Relaxed structures: Hg0.0625Mg0.9375S/MgS on GaAs(110)

Each layer is strained to the substrate's lattice, and an alloy is one quasirandom cell.

A superlattice of the two layers (Hg2Mg62S64), relaxed in r2SCAN:
128
Lattice="7.9917 0 0 0 11.302 0 0 0 31.9987" pbc="T T T"
Hg 0 0.008 0.996
Mg 3.996 0.022 1.018
S 1.999 4.239 1.014
S 5.993 4.239 1.015
Mg 0 5.651 1.015
Mg 3.996 5.652 1.013
S 2.081 9.818 1.018
S 5.91 9.818 1.018
S 3.996 1.416 3.024
Mg 2.011 2.845 3.026
Mg 5.98 2.845 3.026
S 3.996 7.043 3.024
S 0 7.057 3.022
Mg 2.003 8.457 3.038
Mg 5.989 8.457 3.038
S 0 1.474 3.1
Mg 3.996 0.003 5.025
S 2.003 4.251 5.025
S 5.989 4.251 5.025
Mg 0 5.652 5.026
Mg 3.996 5.653 5.026
S 2.002 9.881 5.026
S 5.989 9.881 5.026
Mg 0 11.28 5.024
S 0 1.476 6.948
S 3.996 1.416 7.025
Mg 2.012 2.846 7.024
Mg 5.979 2.846 7.024
S 3.996 7.044 7.027
S 0 7.058 7.029
Mg 2.003 8.458 7.015
Mg 5.988 8.458 7.015
Hg 0 0.002 9.043
Mg 3.996 0.024 9.033
S 1.998 4.239 9.036
S 5.993 4.239 9.036
Mg 0 5.65 9.034
Mg 3.996 5.65 9.038
S 2.083 9.82 9.035
S 5.909 9.82 9.035
S 3.996 1.419 11.039
Mg 2.012 2.849 11.048
Mg 5.98 2.849 11.048
S 0 7.058 11.039
S 0 1.48 11.137
S 3.996 7.042 11.051
Mg 2.003 8.458 11.055
Mg 5.989 8.458 11.055
Mg 3.996 0.005 13.035
Mg 0 5.652 13.042
S 2 9.886 13.04
S 5.991 9.886 13.04
S 2.001 4.248 13.053
S 5.99 4.248 13.053
Mg 3.996 5.654 13.055
Mg 0 11.291 13.067
S 3.996 1.413 15.035
Mg 1.995 2.822 15.041
Mg 5.997 2.822 15.041
S 0 7.067 15.04
S 3.996 7.07 15.049
Mg 1.998 8.477 15.037
Mg 5.994 8.477 15.037
S 0 1.411 15.056
Mg 3.996 0.001 17.033
S 1.998 4.239 17.037
S 5.993 4.239 17.037
Mg 0 5.65 17.035
Mg 3.996 5.65 17.039
S 1.998 9.892 17.034
S 5.993 9.892 17.034
Mg 0 11.297 17.049
S 0 1.416 19.034
S 3.996 1.413 19.03
Mg 1.999 2.826 19.031
Mg 5.993 2.826 19.031
S 0 7.066 19.03
S 3.996 7.066 19.032
Mg 1.998 8.477 19.029
Mg 5.994 8.477 19.029
Mg 3.996 0 21.026
S 1.998 4.24 21.026
S 5.994 4.24 21.026
Mg 0 5.652 21.025
Mg 3.996 5.651 21.025
S 1.998 9.89 21.025
S 5.994 9.89 21.025
Mg 0 11.301 21.025
S 0 1.415 23.016
S 3.996 1.413 23.022
Mg 1.998 2.825 23.02
Mg 5.993 2.825 23.02
S 0 7.065 23.021
S 3.996 7.065 23.019
Mg 1.998 8.475 23.02
Mg 5.994 8.475 23.02
Mg 3.996 -0.001 25.018
S 1.998 4.239 25.014
S 5.993 4.239 25.014
Mg 0 5.651 25.017
Mg 3.996 5.651 25.013
S 1.998 9.89 25.015
S 5.993 9.89 25.014
Mg 0 11.299 25.006
S 0 1.413 26.995
S 3.996 1.41 27.016
Mg 1.999 2.823 27.008
Mg 5.993 2.823 27.008
S 0 7.067 27.011
S 3.996 7.069 27.003
Mg 1.998 8.477 27.011
Mg 5.994 8.477 27.011
S 2.001 4.246 28.996
S 5.991 4.246 28.996
Mg 0 5.653 29.008
Mg 3.996 5.653 28.994
S 1.999 9.886 29.01
S 5.992 9.886 29.01
Mg 0 11.291 28.979
Mg 3.996 11.3 29.015
S 0 1.484 30.906
S 3.996 1.417 31.011
Mg 2.017 2.851 31.001
Mg 5.975 2.851 31.001
S 3.996 7.041 30.997
S 0 7.056 31.009
Mg 2.003 8.458 30.997
Mg 5.988 8.458 30.997
